Relaxed point defects in Fe2CoSn (F-43m)

Each is one defect in a periodic cell, named by the atoms that it adds and removes. Nearby atoms may have rearranged, and its site needn't be the most stable one. Unless it was free, the lattice is the bulk crystal's, which may come from another functional.

One Fe vacancy (Co16Fe31Sn16, net moment 101.2 μB), relaxed in r2SCAN:
63
Lattice="-5.9715 5.9715 -5.9715 5.9715 5.9715 -5.9715 5.9715 -5.9715 -5.9715" pbc="T T T"
Sn 4.452 4.452 -13.421
Fe 2.942 2.942 -11.952
Co 5.972 2.986 -11.943
Co 2.986 5.972 -11.943
Fe 7.472 1.488 -10.455
Fe 1.488 7.472 -10.455
Fe 1.536 1.536 -10.407
Sn 4.493 1.52 -10.423
Sn 1.52 4.493 -10.423
Fe 4.483 4.483 -10.443
Fe 2.942 -0.009 -9.001
Co 5.972 0 -8.957
Fe 9.001 0.009 -9.001
Fe -0.009 2.942 -9.001
Co 0 5.972 -8.957
Fe 0.009 9.001 -9.001
Co 0 0 -8.875
Co 3.043 3.043 -8.9
Fe 5.963 3.029 -8.914
Fe 3.029 5.963 -8.914
Fe 1.488 -1.488 -7.472
Sn 4.452 -1.478 -7.491
Fe 7.46 -1.5 -7.46
Fe -1.488 1.488 -7.472
Fe 4.483 1.5 -7.46
Sn 7.491 1.478 -7.491
Sn -1.478 4.452 -7.491
Fe 1.5 4.483 -7.46
Fe -1.5 7.46 -7.46
Sn 1.478 7.491 -7.491
Sn 1.52 1.52 -7.45
Sn 4.627 4.627 -7.316
Fe 3.029 -3.029 -5.963
Co 5.972 -2.903 -5.972
Fe 0 0 -5.972
Co 2.986 0 -5.972
Fe 5.972 0 -5.972
Co 5.972 2.903 -5.972
Fe -3.029 3.029 -5.963
Co 0 2.986 -5.972
Fe 3.029 3.029 -5.98
Co -2.903 5.972 -5.972
Fe 0 5.972 -5.972
Co 2.903 5.972 -5.972
Sn 4.627 -4.627 -4.627
Sn -4.627 4.627 -4.627
Sn 1.52 -1.52 -4.493
Fe 4.483 -1.5 -4.483
Sn -1.52 1.52 -4.493
Fe 1.488 1.488 -4.471
Sn 4.452 1.478 -4.452
Fe -1.5 4.483 -4.483
Sn 1.478 4.452 -4.452
Fe 4.435 4.435 -4.435
Co 0 0 -3.068
Co 3.043 -3.043 -3.043
Co -3.043 3.043 -3.043
Fe 2.942 0.009 -2.942
Fe 0.009 2.942 -2.942
Co 2.929 2.929 -2.929
Fe 1.536 -1.536 -1.536
Fe -1.536 1.536 -1.536
Sn 1.345 1.345 -1.345

One Co vacancy (Co15Fe32Sn16, net moment 101.7 μB), relaxed in r2SCAN:
63
Lattice="-5.9715 5.9715 -5.9715 5.9715 5.9715 -5.9715 5.9715 -5.9715 -5.9715" pbc="T T T"
Fe 4.476 4.476 -16.417
Sn 7.452 1.496 -13.424
Sn 4.491 4.491 -13.439
Fe 7.467 4.474 -13.439
Sn 1.496 7.452 -13.424
Fe 4.474 7.467 -13.439
Fe 2.986 2.986 -11.993
Co 3.008 0.023 -11.92
Fe 5.918 0.053 -11.89
Co 0.023 3.008 -11.92
Co 5.948 2.964 -11.92
Fe 0.053 5.918 -11.89
Co 2.964 5.948 -11.92
Fe 1.446 1.446 -10.497
Sn 10.447 1.48 -10.463
Fe 4.526 4.526 -10.497
Sn 1.48 10.447 -10.463
Sn 7.452 -1.48 -10.447
Fe 7.469 1.496 -10.447
Sn -1.48 7.452 -10.447
Fe 1.496 7.469 -10.447
Sn 4.359 1.612 -10.331
Sn 1.612 4.359 -10.331
Fe 2.986 -0.05 -8.957
Co 5.948 0.023 -8.979
Fe 8.957 0 -8.957
Fe -0.05 2.986 -8.957
Fe 6.021 2.986 -8.957
Co 0.023 5.948 -8.979
Fe 2.986 6.021 -8.957
Fe 0 8.957 -8.957
Co 0.023 0.023 -8.935
Co 5.948 5.948 -8.935
Sn 1.612 1.612 -7.584
Sn 4.359 4.359 -7.584
Fe 4.476 -4.474 -7.467
Sn 4.491 -1.496 -7.452
Fe 7.467 -1.496 -7.469
Fe -4.474 4.476 -7.467
Sn -1.496 4.491 -7.452
Fe -1.496 7.467 -7.469
Fe 4.526 1.446 -7.417
Fe 1.446 4.526 -7.417
Fe 2.986 -2.986 -5.972
Co 2.964 0.023 -5.995
Fe 0.053 0.053 -6.025
Fe -2.986 2.986 -5.972
Co 0.023 2.964 -5.995
Co 5.948 3.008 -5.995
Co 3.008 5.948 -5.995
Fe 5.918 5.918 -6.025
Fe 2.986 2.986 -5.922
Sn 1.496 -1.48 -4.491
Fe 4.474 -1.496 -4.476
Sn -1.48 1.496 -4.491
Fe 1.496 1.496 -4.474
Fe -1.496 4.474 -4.476
Co 2.986 -2.986 -2.986
Fe 2.986 0 -2.986
Co -2.986 2.986 -2.986
Fe 0 2.986 -2.986
Co 2.986 2.986 -2.986
Sn 1.48 1.48 -1.496

One Sn vacancy (Co16Fe32Sn15, net moment 107.3 μB), relaxed in r2SCAN:
63
Lattice="-5.9715 5.9715 -5.9715 5.9715 5.9715 -5.9715 5.9715 -5.9715 -5.9715" pbc="T T T"
Fe 4.479 4.479 -16.254
Co 2.95 2.95 -14.845
Sn 4.479 4.479 -13.436
Sn 1.421 1.421 -13.327
Co 6.007 2.95 -12.026
Co 2.95 6.007 -12.026
Co 3.069 0.036 -11.907
Fe 6.006 0.015 -11.928
Fe 2.971 2.971 -11.909
Fe 8.943 2.952 -11.928
Co 0.036 3.069 -11.907
Fe 0.015 6.006 -11.928
Fe 2.952 8.943 -11.928
Fe 4.479 4.479 -10.618
Sn 1.421 -1.384 -10.522
Sn -1.384 1.421 -10.522
Fe 7.513 1.444 -10.499
Fe 1.444 7.513 -10.499
Fe 1.542 1.542 -10.401
Sn 4.588 1.565 -10.378
Sn 7.392 4.37 -10.378
Sn 1.565 4.588 -10.378
Sn 4.37 7.392 -10.378
Co 2.95 -2.902 -8.993
Co 6.007 -0.083 -8.993
Fe 2.971 0.034 -8.972
Fe 8.943 0.015 -8.991
Co -2.902 2.95 -8.993
Fe 0.034 2.971 -8.972
Co -0.083 6.007 -8.993
Fe 0.015 8.943 -8.991
Co 0.036 0.036 -8.874
Co 3.061 3.061 -8.882
Co 5.897 5.897 -8.882
Fe 5.428 3.529 -8.414
Fe 3.529 5.428 -8.414
Sn 7.392 1.565 -7.574
Sn 1.565 7.392 -7.574
Fe 4.479 -4.311 -7.464
Fe 1.493 -1.493 -7.464
Sn 4.479 -1.493 -7.464
Fe 7.464 -1.493 -7.464
Fe 4.479 1.325 -7.464
Fe -1.493 1.493 -7.464
Fe -4.311 4.479 -7.464
Sn -1.493 4.479 -7.464
Fe 1.325 4.479 -7.464
Fe -1.493 7.464 -7.464
Sn 1.565 1.565 -7.355
Fe 3.529 3.529 -6.515
Fe 5.428 5.428 -6.515
Co 5.897 3.061 -6.046
Co 3.061 5.897 -6.046
Co 2.95 -0.083 -5.936
Fe 0.015 0.015 -5.937
Co -0.083 2.95 -5.936
Sn 4.37 1.565 -4.551
Sn 1.565 4.37 -4.551
Fe 4.479 -1.493 -4.479
Fe -1.493 4.479 -4.479
Fe 1.444 1.444 -4.43
Fe 2.952 0.015 -3
Fe 0.015 2.952 -3

Cu in place of one Fe atom (Co16CuFe31Sn16, net moment 100.9 μB), relaxed in r2SCAN:
64
Lattice="-5.9715 5.9715 -5.9715 5.9715 5.9715 -5.9715 5.9715 -5.9715 -5.9715" pbc="T T T"
Fe 4.442 4.44 -16.38
Co 2.99 2.989 -14.929
Fe 5.967 2.997 -14.937
Fe 2.999 5.965 -14.937
Sn 1.495 1.493 -13.432
Fe 4.475 1.49 -13.429
Sn 7.456 1.499 -13.438
Fe 1.491 4.474 -13.429
Sn 4.479 4.477 -13.423
Sn 1.5 7.454 -13.439
Cu 0.004 0.002 -11.941
Co 2.989 0.003 -11.941
Fe 5.975 0.002 -11.942
Co 8.962 0.002 -11.941
Co 0.005 2.987 -11.941
Fe 2.981 2.98 -11.933
Co 5.975 2.988 -11.942
Fe 0.004 5.973 -11.942
Co 2.99 5.973 -11.942
Co 0.004 8.96 -11.942
Sn 1.495 -1.489 -10.451
Fe 4.475 -1.485 -10.454
Sn -1.487 1.493 -10.451
Fe 7.475 1.489 -10.455
Fe -1.483 4.474 -10.454
Fe 1.491 7.474 -10.455
Sn 7.456 -1.494 -10.445
Fe 1.538 1.536 -10.408
Sn 4.494 1.499 -10.445
Sn 1.501 4.493 -10.444
Fe 4.488 4.487 -10.441
Sn -1.493 7.454 -10.445
Co 2.99 -2.985 -8.955
Co 0.005 0.003 -8.957
Fe 2.981 0.01 -8.964
Co 5.975 0.002 -8.956
Co -2.983 2.988 -8.956
Fe 0.012 2.979 -8.965
Co 2.99 2.988 -8.956
Co 0.003 5.973 -8.956
Fe 5.967 -2.993 -8.947
Fe 5.984 2.997 -8.946
Fe -2.991 5.965 -8.947
Fe 2.999 5.982 -8.946
Fe 4.442 -4.436 -7.504
Fe 1.491 -1.485 -7.47
Sn 4.479 -1.479 -7.467
Fe -1.483 1.489 -7.47
Sn 1.501 1.499 -7.451
Fe 4.488 1.502 -7.457
Fe -4.434 4.44 -7.504
Sn -1.478 4.477 -7.467
Fe 1.504 4.487 -7.457
Sn 4.485 4.483 -7.461
Fe 2.999 -2.993 -5.978
Fe 0.004 0.002 -5.971
Co 2.99 0.002 -5.971
Fe -2.991 2.996 -5.978
Co 0.003 2.988 -5.971
Fe 2.999 2.998 -5.962
Sn 1.5 -1.495 -4.49
Sn -1.493 1.499 -4.489
Fe 1.491 1.489 -4.47
Co 0.004 0.002 -2.984

Cu in place of one Co atom (Co15CuFe32Sn16, net moment 101.5 μB), relaxed in r2SCAN:
64
Lattice="-5.9715 5.9715 -5.9715 5.9715 5.9715 -5.9715 5.9715 -5.9715 -5.9715" pbc="T T T"
Co 5.962 5.962 -14.921
Sn 1.503 1.503 -13.433
Sn 4.468 4.468 -13.433
Co 5.981 2.978 -11.952
Co 2.978 5.981 -11.952
Fe 0.01 0.01 -11.933
Co 8.965 0.009 -11.934
Fe 2.986 2.986 -11.921
Fe 5.962 5.962 -11.933
Co 0.009 8.965 -11.934
Fe 1.454 1.454 -10.489
Sn 4.494 1.478 -10.465
Sn 1.478 4.494 -10.465
Fe 4.518 4.518 -10.489
Sn 1.503 -1.49 -10.44
Sn -1.49 1.503 -10.44
Fe 7.465 1.493 -10.45
Sn 7.461 4.468 -10.44
Fe 1.493 7.465 -10.45
Sn 4.468 7.461 -10.44
Fe 2.986 0.022 -8.957
Co 5.981 -0.009 -8.965
Fe 8.957 0 -8.957
Fe 0.022 2.986 -8.957
Cu 2.986 2.986 -8.957
Fe 5.949 2.986 -8.957
Fe 2.986 5.949 -8.957
Co -0.009 5.981 -8.965
Fe 0 8.957 -8.957
Fe 1.493 -1.494 -7.465
Sn 4.468 -1.49 -7.475
Fe 7.465 -1.493 -7.465
Fe -1.494 1.493 -7.465
Sn 7.461 1.503 -7.475
Sn -1.49 4.468 -7.475
Fe -1.493 7.465 -7.465
Sn 1.503 7.461 -7.475
Sn 1.478 1.478 -7.449
Fe 4.518 1.454 -7.425
Fe 1.454 4.518 -7.425
Sn 4.494 4.494 -7.449
Fe 2.986 -2.986 -5.972
Co 5.962 -2.978 -5.981
Co 2.978 -0.009 -5.962
Fe 5.962 0.01 -5.981
Fe -2.986 2.986 -5.972
Co -0.009 2.978 -5.962
Fe 2.986 2.986 -5.994
Co -2.978 5.962 -5.981
Fe 0.01 5.962 -5.981
Fe 4.478 -1.493 -4.478
Fe 1.493 1.493 -4.478
Sn 4.468 1.503 -4.482
Fe -1.493 4.478 -4.478
Sn 1.503 4.468 -4.482
Fe 4.478 4.478 -4.478
Co 2.986 -2.986 -2.986
Co 0.009 0.009 -2.978
Fe 2.986 0 -2.986
Co -2.986 2.986 -2.986
Fe 0 2.986 -2.986
Co 2.986 2.986 -2.986
Fe 1.494 -1.493 -1.493
Fe -1.493 1.494 -1.493

Cu in place of one Sn atom (Co16CuFe32Sn15, net moment 105 μB), relaxed in r2SCAN:
64
Lattice="-5.9715 5.9715 -5.9715 5.9715 5.9715 -5.9715 5.9715 -5.9715 -5.9715" pbc="T T T"
Fe 4.482 1.495 -13.434
Fe 1.497 4.481 -13.434
Sn 4.481 4.48 -13.435
Co 2.99 0.007 -11.937
Fe 5.978 0.007 -11.937
Co 0.008 2.989 -11.937
Fe 2.984 2.983 -11.937
Co 5.98 2.983 -11.943
Fe 8.956 2.984 -11.936
Fe 0.009 5.977 -11.937
Co 2.985 5.979 -11.942
Fe 2.986 8.954 -11.936
Fe 7.473 1.49 -10.454
Fe 1.492 7.471 -10.453
Fe 4.482 -1.491 -10.449
Fe 1.502 1.5 -10.444
Sn 4.489 1.508 -10.436
Fe -1.489 4.481 -10.449
Sn 1.51 4.487 -10.435
Fe 4.483 4.481 -10.439
Sn 7.454 4.474 -10.435
Sn 4.476 7.452 -10.435
Co 0.008 0.006 -8.955
Fe 2.985 0.007 -8.961
Co 5.98 0.001 -8.96
Fe 8.956 0.008 -8.96
Fe 0.008 2.983 -8.961
Co 0.003 5.979 -8.961
Fe 0.009 8.954 -8.959
Co 3.037 3.035 -8.909
Fe 5.878 3.083 -8.86
Fe 3.087 5.875 -8.858
Co 5.931 5.93 -8.911
Fe 1.497 -1.491 -7.463
Sn 4.481 -1.491 -7.463
Fe -1.489 1.495 -7.463
Sn 1.51 1.509 -7.457
Fe 4.483 1.504 -7.463
Sn 7.454 1.508 -7.469
Sn -1.49 4.48 -7.463
Fe 1.505 4.481 -7.463
Cu 4.486 4.482 -7.463
Fe 7.457 4.481 -7.463
Sn 1.51 7.453 -7.469
Fe 4.483 7.456 -7.462
Fe 3.088 3.087 -6.069
Fe 5.88 5.879 -6.064
Fe 0.009 0.007 -5.967
Co 2.984 0.001 -5.965
Co 0.003 2.983 -5.965
Co 5.931 3.033 -6.015
Co 3.036 5.928 -6.016
Sn 4.489 -4.489 -4.49
Fe 1.492 1.491 -4.473
Sn 4.477 1.509 -4.491
Sn -4.488 4.487 -4.49
Sn 1.51 4.475 -4.491
Fe 4.484 4.482 -4.487
Co 2.989 -2.989 -2.989
Fe 2.986 0.008 -2.99
Co -2.987 2.988 -2.989
Fe 0.009 2.985 -2.99
Co 2.984 2.983 -2.985
Sn 1.484 1.482 -1.485

Mg in place of one Fe atom (Co16Fe31MgSn16, net moment 100.1 μB), relaxed in r2SCAN:
64
Lattice="-5.9715 5.9715 -5.9715 5.9715 5.9715 -5.9715 5.9715 -5.9715 -5.9715" pbc="T T T"
Fe 4.426 4.425 -16.364
Co 3.009 3.007 -14.947
Fe 5.963 2.983 -14.923
Fe 2.985 5.961 -14.923
Sn 1.549 1.547 -13.486
Fe 4.481 1.49 -13.429
Sn 7.459 1.49 -13.43
Fe 1.492 4.48 -13.429
Sn 4.487 4.485 -13.425
Sn 1.492 7.457 -13.43
Mg 0.005 0.003 -11.941
Co 2.96 0.002 -11.942
Fe 5.975 0.002 -11.942
Co 8.991 0.002 -11.942
Co 0.004 2.959 -11.942
Fe 2.995 2.993 -11.929
Co 5.975 2.988 -11.942
Fe 0.004 5.973 -11.942
Co 2.99 5.974 -11.942
Co 0.004 8.989 -11.941
Fe 4.481 -1.486 -10.454
Sn 7.459 -1.486 -10.453
Sn 4.492 1.491 -10.453
Fe 7.469 1.489 -10.454
Fe -1.484 4.48 -10.454
Sn 1.492 4.49 -10.453
Sn -1.485 7.457 -10.453
Fe 1.491 7.467 -10.454
Sn 1.548 -1.542 -10.397
Sn -1.54 1.547 -10.397
Fe 1.554 1.552 -10.392
Fe 4.488 4.486 -10.448
Fe 5.963 -2.979 -8.961
Co 0.004 0.002 -8.985
Fe 2.995 0.015 -8.951
Co 5.975 0.002 -8.956
Fe 0.017 2.993 -8.951
Co 2.971 2.969 -8.974
Fe 5.988 2.983 -8.961
Fe -2.977 5.961 -8.961
Co 0.004 5.974 -8.956
Fe 2.985 5.986 -8.961
Co 3.008 -3.003 -8.937
Co -3.001 3.007 -8.937
Fe 4.426 -4.42 -7.519
Fe 1.491 -1.485 -7.464
Sn 4.487 -1.482 -7.459
Fe -1.484 1.49 -7.464
Sn 1.492 1.491 -7.453
Fe 4.488 1.496 -7.458
Fe -4.418 4.424 -7.519
Sn 4.432 4.43 -7.514
Sn -1.48 4.485 -7.459
Fe 1.498 4.486 -7.457
Fe 2.985 -2.979 -5.983
Fe 0.004 0.002 -5.97
Co 2.99 0.002 -5.97
Fe -2.977 2.983 -5.983
Co 0.004 2.988 -5.97
Fe 2.985 2.983 -5.958
Sn 1.492 -1.486 -4.487
Sn -1.485 1.491 -4.487
Fe 1.491 1.49 -4.476
Co 0.004 0.002 -2.955

Mg in place of one Co atom (Co15Fe32MgSn16, net moment 101 μB), relaxed in r2SCAN:
64
Lattice="-5.9715 5.9715 -5.9715 5.9715 5.9715 -5.9715 5.9715 -5.9715 -5.9715" pbc="T T T"
Fe 4.481 4.481 -16.415
Co 5.95 5.95 -14.928
Sn 1.51 1.51 -13.432
Sn 4.461 4.461 -13.432
Fe 7.462 4.472 -13.433
Fe 4.472 7.462 -13.433
Co 5.993 2.985 -11.964
Co 2.985 5.993 -11.964
Fe 0.029 0.029 -11.914
Co 8.958 0.021 -11.922
Fe 2.986 2.986 -11.893
Fe 5.942 5.942 -11.914
Co 0.021 8.958 -11.922
Fe 1.441 1.441 -10.502
Sn 4.548 1.423 -10.52
Fe 7.471 1.49 -10.453
Sn 1.423 4.548 -10.52
Fe 4.53 4.53 -10.502
Fe 1.49 7.471 -10.453
Sn 1.51 -1.489 -10.433
Sn -1.489 1.51 -10.433
Sn 7.461 4.461 -10.433
Sn 4.461 7.461 -10.433
Co 5.993 -0.021 -8.958
Fe 8.957 0 -8.957
Fe 2.986 0.05 -8.957
Fe 0.05 2.986 -8.957
Mg 2.986 2.986 -8.957
Fe 5.921 2.986 -8.957
Fe 2.986 5.921 -8.957
Co -0.021 5.993 -8.958
Fe 0 8.957 -8.957
Fe 4.481 -4.472 -7.462
Sn 4.461 -1.489 -7.482
Fe 7.462 -1.49 -7.471
Sn 7.461 1.51 -7.482
Fe -4.472 4.481 -7.462
Sn -1.489 4.461 -7.482
Fe -1.49 7.462 -7.471
Sn 1.51 7.461 -7.482
Sn 1.423 1.423 -7.395
Fe 4.53 1.441 -7.413
Fe 1.441 4.53 -7.413
Sn 4.548 4.548 -7.395
Fe 2.986 -2.986 -5.972
Co 5.95 -2.985 -5.993
Co 2.985 -0.021 -5.95
Fe 5.942 0.029 -6.001
Fe -2.986 2.986 -5.972
Co -0.021 2.985 -5.95
Fe 2.986 2.986 -6.022
Fe 0.029 5.942 -6.001
Co -2.985 5.95 -5.993
Fe 4.472 -1.49 -4.481
Fe 1.49 1.49 -4.472
Sn 4.461 1.51 -4.482
Fe -1.49 4.472 -4.481
Sn 1.51 4.461 -4.482
Co 2.986 -2.986 -2.986
Co 0.021 0.021 -2.985
Fe 2.986 0 -2.986
Co -2.986 2.986 -2.986
Fe 0 2.986 -2.986
Co 2.986 2.986 -2.986

Mg in place of one Sn atom (Co16Fe32MgSn15, net moment 103.9 μB), relaxed in r2SCAN:
64
Lattice="-5.9715 5.9715 -5.9715 5.9715 5.9715 -5.9715 5.9715 -5.9715 -5.9715" pbc="T T T"
Fe 5.977 2.987 -14.927
Fe 2.988 5.975 -14.928
Sn 1.494 1.492 -13.433
Fe 4.482 1.496 -13.435
Fe 1.497 4.48 -13.435
Sn 4.48 4.48 -13.435
Co 2.986 0.005 -11.939
Fe 5.973 0.003 -11.941
Co 0.006 2.984 -11.939
Fe 2.989 2.987 -11.941
Co 5.979 2.984 -11.938
Fe 0.005 5.972 -11.941
Co 2.986 5.978 -11.936
Sn 1.493 -1.489 -10.452
Sn -1.487 1.492 -10.452
Fe 7.48 1.483 -10.461
Fe 1.484 7.479 -10.461
Fe 4.482 -1.491 -10.448
Fe 1.508 1.506 -10.437
Sn 4.484 1.5 -10.444
Fe -1.489 4.481 -10.449
Sn 1.501 4.482 -10.444
Fe 4.483 4.481 -10.426
Fe 5.977 -2.983 -8.957
Co 0.006 0.004 -8.959
Fe 2.989 0.003 -8.957
Co 5.979 0.006 -8.959
Fe 0.004 2.987 -8.957
Co 8.953 2.984 -8.959
Fe -2.982 5.975 -8.958
Co 0.008 5.978 -8.96
Co 2.986 8.951 -8.959
Co 3.005 3.002 -8.942
Fe 5.951 3.012 -8.931
Fe 3.014 5.949 -8.931
Co 5.965 5.963 -8.943
Fe 1.497 -1.491 -7.463
Sn 4.48 -1.491 -7.464
Fe -1.489 1.495 -7.463
Sn 1.501 1.5 -7.462
Fe 4.483 1.518 -7.463
Sn 7.463 1.499 -7.465
Sn -1.489 4.479 -7.464
Fe 1.519 4.481 -7.463
Mg 4.485 4.483 -7.461
Fe 7.445 4.483 -7.461
Fe 4.484 7.443 -7.461
Sn 1.501 7.461 -7.464
Fe 2.988 -2.984 -5.968
Fe 0.004 0.003 -5.972
Co 2.986 0.008 -5.966
Fe -2.982 2.986 -5.968
Co 0.008 2.984 -5.966
Fe 3.014 3.013 -5.995
Co 5.965 3.001 -5.981
Co 3.003 5.963 -5.982
Fe 5.953 5.951 -5.992
Sn 1.491 -1.492 -4.473
Sn -1.49 1.489 -4.472
Fe 1.484 1.483 -4.465
Sn 4.481 1.5 -4.483
Sn 1.501 4.479 -4.483
Fe 4.484 4.483 -4.501
Co 2.986 2.984 -2.993

Pd in place of one Fe atom (Co16Fe31PdSn16, net moment 100.9 μB), relaxed in r2SCAN:
64
Lattice="-5.9715 5.9715 -5.9715 5.9715 5.9715 -5.9715 5.9715 -5.9715 -5.9715" pbc="T T T"
Fe 4.423 4.421 -16.361
Co 3.002 3.001 -14.94
Fe 5.966 2.987 -14.927
Fe 2.989 5.964 -14.927
Sn 1.523 1.521 -13.46
Fe 4.477 1.489 -13.429
Sn 7.455 1.494 -13.433
Fe 1.491 4.475 -13.429
Sn 4.485 4.483 -13.423
Sn 1.495 7.454 -13.433
Pd 0.004 0.002 -11.942
Co 2.984 0.002 -11.941
Fe 5.975 0.002 -11.942
Co 8.967 0.002 -11.942
Co 0.004 2.982 -11.941
Fe 2.991 2.99 -11.933
Co 5.975 2.988 -11.941
Fe 0.004 5.973 -11.942
Co 2.99 5.973 -11.942
Co 0.004 8.965 -11.942
Fe 4.477 -1.485 -10.454
Sn 7.455 -1.489 -10.45
Sn 4.495 1.494 -10.45
Fe 7.474 1.489 -10.455
Fe -1.483 4.475 -10.455
Sn 1.495 4.493 -10.45
Sn -1.487 7.454 -10.451
Fe 1.491 7.473 -10.455
Sn 1.523 -1.516 -10.423
Sn -1.515 1.521 -10.423
Fe 1.557 1.555 -10.389
Fe 4.489 4.487 -10.443
Fe 5.966 -2.983 -8.957
Co 0.004 0.003 -8.962
Fe 2.991 0.011 -8.954
Co 5.975 0.002 -8.956
Fe 0.013 2.989 -8.955
Co 2.977 2.976 -8.968
Fe 5.985 2.987 -8.957
Fe -2.981 5.965 -8.957
Co 0.004 5.973 -8.956
Fe 2.989 5.983 -8.957
Co 3.002 -2.996 -8.943
Co -2.994 3 -8.944
Fe 4.423 -4.417 -7.523
Fe 1.491 -1.485 -7.469
Sn 4.484 -1.479 -7.461
Fe -1.483 1.489 -7.469
Sn 1.495 1.494 -7.451
Fe 4.489 1.501 -7.457
Fe -4.415 4.421 -7.523
Sn -1.477 4.483 -7.461
Fe 1.503 4.487 -7.457
Sn 4.457 4.455 -7.489
Fe 2.988 -2.983 -5.979
Fe 0.004 0.002 -5.97
Co 2.989 0.002 -5.97
Fe -2.981 2.986 -5.979
Co 0.004 2.988 -5.97
Fe 2.989 2.987 -5.961
Sn 1.495 -1.489 -4.49
Sn -1.487 1.493 -4.49
Fe 1.491 1.489 -4.471
Co 0.004 0.002 -2.979

Pd in place of one Co atom (Co15Fe32PdSn16, net moment 101.7 μB), relaxed in r2SCAN:
64
Lattice="-5.9715 5.9715 -5.9715 5.9715 5.9715 -5.9715 5.9715 -5.9715 -5.9715" pbc="T T T"
Fe 4.481 4.479 -16.418
Co 2.989 2.988 -14.927
Fe 5.975 2.988 -14.927
Fe 2.989 5.973 -14.927
Co 5.965 5.963 -14.926
Sn 1.504 1.503 -13.435
Fe 4.481 1.497 -13.437
Fe 1.498 4.479 -13.437
Sn 4.475 4.473 -13.435
Co 5.986 2.986 -11.953
Co 2.988 5.985 -11.953
Fe 0.017 0.016 -11.928
Co 8.964 0.013 -11.931
Fe 2.99 2.988 -11.933
Fe 5.963 5.961 -11.929
Co 0.015 8.962 -11.93
Fe 1.444 1.442 -10.502
Sn 4.517 1.461 -10.483
Sn 1.463 4.515 -10.483
Fe 4.537 4.534 -10.502
Sn 1.504 -1.491 -10.441
Fe 4.481 -1.493 -10.447
Sn -1.49 1.503 -10.441
Fe 7.47 1.497 -10.447
Fe -1.491 4.479 -10.447
Fe 1.499 7.468 -10.447
Co 2.989 -2.983 -8.956
Fe 5.975 -2.984 -8.956
Fe 2.99 0.011 -8.956
Co 5.986 -0.009 -8.958
Co -2.981 2.988 -8.956
Fe 0.013 2.988 -8.956
Pd 2.99 2.988 -8.956
Fe 5.967 2.988 -8.956
Fe -2.982 5.974 -8.956
Co -0.007 5.984 -8.958
Fe 2.99 5.965 -8.955
Fe 4.481 -4.474 -7.465
Fe 1.498 -1.493 -7.465
Sn 4.475 -1.491 -7.471
Fe -1.491 1.496 -7.464
Sn 7.469 1.502 -7.47
Fe -4.473 4.479 -7.465
Sn -1.49 4.473 -7.471
Sn 1.504 7.467 -7.47
Fe 4.537 1.442 -7.41
Sn 1.463 1.461 -7.429
Fe 1.444 4.535 -7.409
Sn 4.517 4.515 -7.429
Fe 2.989 -2.984 -5.97
Co 5.964 -2.982 -5.981
Co 2.988 -0.009 -5.959
Fe 5.962 0.015 -5.983
Fe -2.982 2.988 -5.97
Co -0.007 2.986 -5.959
Fe 2.99 2.988 -5.979
Co -2.98 5.963 -5.981
Fe 0.016 5.96 -5.983
Sn 1.497 -1.498 -4.47
Sn -1.496 1.495 -4.47
Fe 1.499 1.497 -4.475
Sn 4.475 1.503 -4.477
Sn 1.504 4.473 -4.477
Co 0.015 0.013 -2.982

Pd in place of one Sn atom (Co16Fe32PdSn15, net moment 105.1 μB), relaxed in r2SCAN:
64
Lattice="-5.9715 5.9715 -5.9715 5.9715 5.9715 -5.9715 5.9715 -5.9715 -5.9715" pbc="T T T"
Sn 1.495 1.494 -13.426
Fe 4.482 1.495 -13.435
Fe 1.497 4.48 -13.435
Sn 4.481 4.48 -13.436
Co 2.989 0.004 -11.94
Fe 5.978 0.003 -11.94
Co 8.956 0.009 -11.935
Co 0.005 2.988 -11.94
Fe 2.989 2.987 -11.935
Co 5.975 2.987 -11.943
Fe 8.958 2.982 -11.94
Fe 0.005 5.977 -11.94
Co 2.988 5.974 -11.942
Co 0.011 8.954 -11.935
Fe 2.983 8.956 -11.94
Fe 7.471 1.491 -10.453
Fe 1.493 7.469 -10.452
Sn 1.495 -1.482 -10.45
Fe 4.482 -1.491 -10.449
Sn -1.481 1.494 -10.45
Fe 1.501 1.5 -10.443
Sn 4.491 1.498 -10.445
Fe -1.49 4.48 -10.449
Sn 1.5 4.489 -10.445
Fe 4.484 4.481 -10.437
Sn 7.465 4.472 -10.448
Sn 4.474 7.463 -10.447
Co 0.005 0.004 -8.955
Fe 2.989 0.008 -8.957
Co 5.975 0 -8.957
Fe 8.958 0.004 -8.962
Co -2.984 2.987 -8.957
Fe 0.009 2.987 -8.956
Co 2.987 2.985 -8.96
Co 0.002 5.974 -8.957
Co -2.983 8.958 -8.958
Fe 0.005 8.957 -8.961
Fe 5.906 3.058 -8.886
Fe 3.061 5.904 -8.885
Fe 1.497 -1.491 -7.464
Sn 4.481 -1.492 -7.463
Fe -1.49 1.495 -7.464
Sn 1.5 1.499 -7.455
Fe 4.484 1.507 -7.463
Sn 7.465 1.496 -7.471
Sn -1.491 4.48 -7.463
Fe 1.509 4.482 -7.463
Pd 4.486 4.483 -7.462
Fe 7.457 4.482 -7.462
Sn 1.498 7.462 -7.471
Fe 4.484 7.455 -7.462
Fe 0.005 0.004 -5.967
Co 2.988 0.001 -5.97
Co 0.002 2.987 -5.97
Fe 3.062 3.06 -6.041
Fe 5.907 5.906 -6.038
Fe 1.493 1.492 -4.475
Sn 4.474 1.497 -4.481
Sn 1.498 4.473 -4.482
Fe 4.484 4.482 -4.489
Co 0.011 0.009 -2.99
Fe 2.984 0.004 -2.987
Co -2.983 2.986 -2.985
Fe 0.006 2.983 -2.987
